Relaxed crystal structures

GaAlTe3 (Cc), relaxed in r2SCAN+rVV10:
{"group": "Cc", "cell": {"a": 12.636, "b": 7.263, "c": 7.983, "beta": 120.37}, "sites": [["Al", "4a", 0.125, 0.0921, 0.378], ["Ga", "4a", 0.463, 0.0633, 0.3834], ["Te", "4a", -0.0134, 0.083, -0.0069], ["Te", "4a", 0.3263, 0.1095, -0.0009], ["Te", "4a", 0.6742, 0.0868, 0.027]]}

MgSiTe3 (C2/m), relaxed in r2SCAN+rVV10:
{"group": "C2/m", "cell": {"a": 13.029, "b": 7.807, "c": 7.817, "beta": 126.28}, "sites": [["Mg", "4h", 0, 0.2451, 0.5], ["Si", "4i", 0.1457, 0, 0.2191], ["Te", "4i", 0.1925, 0, 0.5813], ["Te", "4i", 0.3304, 0, 0.1997], ["Te", "4g", 0, 0.2473, 0]]}

LiAlTe3 (Cc), relaxed in r2SCAN+rVV10:
{"group": "Cc", "cell": {"a": 13.273, "b": 7.401, "c": 7.753, "beta": 121.26}, "sites": [["Al", "4a", 0.125, 0.0326, 0.375], ["Li", "4a", 0.505, 0.0055, 0.5006], ["Te", "4a", -0.0051, 0.1232, -0.0036], ["Te", "4a", 0.306, 0.1762, -0.0462], ["Te", "4a", 0.7132, 0.1667, 0.0777]]}

InAlTe3 (Cc), relaxed in r2SCAN+rVV10:
{"group": "Cc", "cell": {"a": 7.468, "b": 12.926, "c": 7.482, "beta": 110.21}, "sites": [["Al", "4a", 0, 0.7519, 0], ["In", "4a", 0.0282, 0.4113, -0.001], ["Te", "4a", 0.3493, 0.0854, 0.0984], ["Te", "4a", 0.4164, 0.4161, 0.1456], ["Te", "4a", 0.3808, 0.7315, 0.12]]}
